Relaxed structures from a DFT study of gaseous EtCp; name: ethylcyclopentadienyl radical

They can include metastable forms and fragments. An ion may have rearranged or come apart. Learned potentials proposed many of the starting structures.

The neutral form of the molecule with SMILES CCC1=CC=C[CH]1 (7 C and 9 H atoms, doublet), relaxed in ωB97X-D3(BJ):
16
pbc="F F F"
C -1.687 -0.906 -1.341
C -1.383 0.24 -0.379
C 0.003 0.247 0.182
C 1.05 -0.669 -0.07
C 2.154 -0.261 0.673
C 1.797 0.954 1.421
C 0.504 1.258 1.124
H -1.562 -1.883 -0.847
H -1.014 -0.882 -2.213
H -2.722 -0.845 -1.711
H -2.095 0.227 0.467
H -1.556 1.212 -0.877
H 1 -1.536 -0.728
H 3.129 -0.753 0.704
H 2.465 1.5 2.089
H -0.082 2.096 1.505

The cation of the molecule with SMILES CCC1=CC=C[CH]1 (7 C and 9 H atoms, charge +1, triplet), relaxed in ωB97X-D3(BJ):
16
pbc="F F F"
C 1.862 -1.23 -0.715
C 1.462 0.097 -0.08
C 0.008 0.296 0.135
C -0.608 1.454 0.722
C -2.02 1.256 0.747
C -2.296 -0.009 0.183
C -1.059 -0.606 -0.195
H 2.954 -1.277 -0.828
H 1.558 -2.084 -0.09
H 1.421 -1.349 -1.716
H 1.819 0.955 -0.682
H 1.956 0.24 0.901
H -0.077 2.337 1.086
H -2.757 1.962 1.135
H -3.285 -0.455 0.057
H -0.938 -1.587 -0.66

The anion of the molecule with SMILES CCC1=CC=C[CH]1 (7 C and 9 H atoms, charge -1, singlet), relaxed in ωB97X-D3(BJ):
16
pbc="F F F"
C 2.203 0.642 -0.183
C 1.228 -0.408 -0.744
C -0.172 -0.297 -0.193
C -1.211 0.519 -0.707
C -2.341 0.391 0.141
C -2.002 -0.506 1.184
C -0.663 -0.928 0.977
H 3.222 0.537 -0.604
H 1.839 1.658 -0.405
H 2.27 0.554 0.914
H 1.636 -1.415 -0.532
H 1.208 -0.315 -1.847
H -1.147 1.137 -1.611
H -3.309 0.886 0.006
H -2.661 -0.827 1.999
H -0.1 -1.629 1.606

The neutral form of the molecule with SMILES CCC1=CC=C[C]1 (7 C and 8 H atoms, triplet), relaxed in ωB97X-D3(BJ):
15
pbc="F F F"
C 2.175 0.68 0.254
C 1.325 -0.279 -0.587
C -0.117 -0.286 -0.177
C -1.231 0.039 -0.895
C -2.418 -0.117 -0.039
C -2.027 -0.545 1.234
C -0.636 -0.645 1.148
H 2.128 0.414 1.322
H 1.815 1.716 0.151
H 3.231 0.65 -0.057
H 1.73 -1.302 -0.495
H 1.388 -0.01 -1.653
H -1.25 0.363 -1.938
H -3.446 0.075 -0.358
H -2.667 -0.752 2.09

The cation of the molecule with SMILES CCC1=CC=C[C]1 (7 C and 8 H atoms, charge +1, quartet), relaxed in ωB97X-D3(BJ):
15
pbc="F F F"
C 2.273 0.496 0.392
C 1.271 0.01 -0.652
C -0.123 -0.091 -0.172
C -1.319 -0.26 -0.959
C -2.449 -0.337 -0.093
C -2.01 -0.218 1.247
C -0.603 -0.07 1.172
H 2.288 -0.167 1.271
H 2.032 1.517 0.728
H 3.285 0.511 -0.035
H 1.54 -1.006 -1.014
H 1.279 0.631 -1.566
H -1.347 -0.317 -2.051
H -3.487 -0.463 -0.413
H -2.628 -0.235 2.147

The anion of the molecule with SMILES CCC1=CC=C[C]1 (7 C and 8 H atoms, charge -1, doublet), relaxed in ωB97X-D3(BJ):
15
pbc="F F F"
C -2.236 0.43 0.151
C -1.265 -0.757 0.05
C 0.187 -0.366 0.12
C 1.068 -0.146 -0.981
C 2.327 0.276 -0.493
C 2.265 0.333 0.931
C 0.956 -0.06 1.256
H -2.045 1.151 -0.661
H -3.295 0.112 0.095
H -2.084 0.965 1.103
H -1.505 -1.479 0.854
H -1.452 -1.289 -0.903
H 0.799 -0.292 -2.035
H 3.209 0.509 -1.101
H 3.073 0.613 1.613
